Relaxed structures: P42/mnm MgH2(100) on Fm-3m SnTe(100)

3 cells of MgH2(100) on 2 of SnTe(100), with [010] along [011]; the film is strained by +0.3% and +0.0% in the plane and −0.1% along its normal. The learned potential PET-MAD placed the film on the substrate, for up to three pairs of terminations. DFT then relaxed up to 6 Å on each side of the interface, with the rest of the substrate held and the rest of the film rigid, and the same atoms of each slab alone.

The interface (54 H, 27 Mg, 14 Sn and 14 Te atoms), relaxed in r2SCAN+rVV10:
109
Lattice="4.4811 0 0 0 8.9622 0 0 0 53.76" pbc="T T F"
Te 2.231 2.232 6.54
Te 2.231 6.713 6.54
Sn 0 0.02 6.644
Sn 0 4.501 6.644
Sn 2.232 2.244 9.561
Te 4.465 4.472 9.627
Sn 2.232 6.725 9.561
Te 4.465 8.953 9.627
Sn 0 0 12.861
Te 2.24 2.24 12.861
Sn 0 4.481 12.861
Te 2.24 6.722 12.861
Te 0 0 16.029
Sn 2.24 2.24 16.029
Te 0 4.481 16.029
Sn 2.24 6.722 16.029
Sn 0 0 19.198
Te 2.24 2.24 19.198
Sn 0 4.481 19.198
Te 2.24 6.722 19.198
Sn 2.208 2.247 22.343
Te 0.006 4.469 22.26
Sn 2.21 6.726 22.382
Te 0.003 8.956 22.445
Sn 4.467 4.532 25.377
Sn 4.47 0.105 25.593
Te 2.298 2.248 25.567
Te 2.297 6.634 25.617
H 0.204 4.343 27.5
H 0.185 1.129 27.667
H 0.142 7.389 27.823
Mg 1.09 2.752 28.317
Mg 1.091 5.859 28.381
Mg 1.059 8.75 28.676
H 2.115 4.29 29.081
H 2.123 1.297 29.206
H 2.146 7.28 29.258
H 4.318 2.791 29.796
H 4.343 5.764 29.867
H 4.32 8.787 30.046
Mg 3.38 4.285 30.609
Mg 3.365 1.322 30.697
Mg 3.385 7.255 30.701
H 2.454 2.817 31.487
H 2.461 5.755 31.501
H 2.434 8.772 31.515
H 0.213 4.28 32.049
H 0.21 1.32 32.084
H 0.213 7.262 32.089
Mg 1.12 2.801 32.907
Mg 1.121 5.771 32.903
Mg 1.113 8.769 32.913
H 2.012 1.298 33.769
H 2.012 4.285 33.769
H 2.012 7.273 33.769
H 4.247 2.795 34.276
H 4.247 5.782 34.276
H 4.247 8.77 34.276
Mg 3.364 1.307 35.144
Mg 3.364 4.295 35.144
Mg 3.364 7.282 35.144
H 2.481 2.805 36.005
H 2.481 5.792 36.005
H 2.481 8.779 36.005
H 0.24 1.304 36.512
H 0.24 4.291 36.512
H 0.24 7.279 36.512
Mg 1.125 2.795 37.373
Mg 1.125 5.782 37.373
Mg 1.125 8.77 37.373
H 2.012 1.298 38.234
H 2.012 4.285 38.234
H 2.012 7.273 38.234
H 4.247 2.795 38.741
H 4.247 5.782 38.741
H 4.247 8.77 38.741
Mg 3.364 1.307 39.608
Mg 3.364 4.295 39.608
Mg 3.364 7.282 39.608
H 2.481 2.805 40.47
H 2.481 5.792 40.47
H 2.481 8.779 40.47
H 0.24 1.304 40.976
H 0.24 4.291 40.976
H 0.24 7.279 40.976
Mg 1.125 2.795 41.837
Mg 1.125 5.782 41.837
Mg 1.125 8.77 41.837
H 2.012 1.302 42.681
H 2.012 4.289 42.681
H 2.012 7.276 42.681
H 4.245 2.796 43.192
H 4.245 5.783 43.192
H 4.245 8.771 43.192
Mg 3.367 1.303 44.057
Mg 3.367 4.291 44.057
Mg 3.367 7.278 44.057
H 2.421 2.795 44.865
H 2.421 5.782 44.865
H 2.421 8.77 44.865
H 0.14 1.298 45.496
H 0.14 4.285 45.496
H 0.14 7.273 45.496
Mg 1.231 2.79 46.324
Mg 1.231 5.778 46.324
Mg 1.231 8.765 46.324
H 1.785 1.297 47.292
H 1.785 4.284 47.292
H 1.785 7.272 47.292

The strained slab of P42/mnm MgH2(100) alone (54 H and 27 Mg atoms), relaxed in r2SCAN+rVV10:
81
Lattice="4.4811 0 0 0 8.9622 0 0 0 33.6" pbc="T T F"
H 0.458 1.299 6.884
H 0.45 4.288 6.888
H 0.455 7.274 6.885
Mg 1.016 2.791 7.852
Mg 1.016 5.778 7.853
Mg 1.019 8.766 7.855
H 2.115 1.293 8.677
H 2.115 4.277 8.675
H 2.117 7.267 8.673
H 4.306 2.788 9.307
H 4.309 5.774 9.313
H 4.309 8.763 9.312
Mg 3.362 1.293 10.121
Mg 3.361 4.281 10.12
Mg 3.362 7.269 10.12
H 2.483 2.787 10.983
H 2.485 5.774 10.985
H 2.482 8.761 10.983
H 0.233 1.295 11.498
H 0.232 4.282 11.497
H 0.233 7.269 11.495
Mg 1.121 2.79 12.34
Mg 1.121 5.777 12.34
Mg 1.121 8.764 12.34
H 2.013 1.294 13.193
H 2.013 4.281 13.193
H 2.013 7.269 13.193
H 4.248 2.791 13.7
H 4.248 5.778 13.7
H 4.248 8.766 13.7
Mg 3.364 1.303 14.568
Mg 3.364 4.291 14.568
Mg 3.364 7.278 14.568
H 2.482 2.801 15.43
H 2.482 5.788 15.43
H 2.482 8.775 15.43
H 0.24 1.3 15.936
H 0.24 4.287 15.936
H 0.24 7.275 15.936
Mg 1.126 2.791 16.797
Mg 1.126 5.778 16.797
Mg 1.126 8.766 16.797
H 2.013 1.294 17.658
H 2.013 4.281 17.658
H 2.013 7.269 17.658
H 4.248 2.791 18.165
H 4.248 5.778 18.165
H 4.248 8.766 18.165
Mg 3.364 1.303 19.032
Mg 3.364 4.291 19.032
Mg 3.364 7.278 19.032
H 2.482 2.801 19.894
H 2.482 5.788 19.894
H 2.482 8.775 19.894
H 0.24 1.3 20.4
H 0.24 4.287 20.4
H 0.24 7.275 20.4
Mg 1.126 2.791 21.262
Mg 1.126 5.778 21.262
Mg 1.126 8.766 21.262
H 2.013 1.298 22.105
H 2.013 4.285 22.105
H 2.013 7.272 22.105
H 4.246 2.792 22.616
H 4.246 5.779 22.616
H 4.246 8.767 22.616
Mg 3.368 1.299 23.482
Mg 3.368 4.287 23.482
Mg 3.368 7.274 23.482
H 2.421 2.791 24.29
H 2.421 5.778 24.29
H 2.421 8.766 24.29
H 0.14 1.294 24.92
H 0.14 4.281 24.92
H 0.14 7.269 24.92
Mg 1.231 2.786 25.748
Mg 1.231 5.774 25.748
Mg 1.231 8.761 25.748
H 1.785 1.293 26.716
H 1.785 4.28 26.716
H 1.785 7.268 26.716
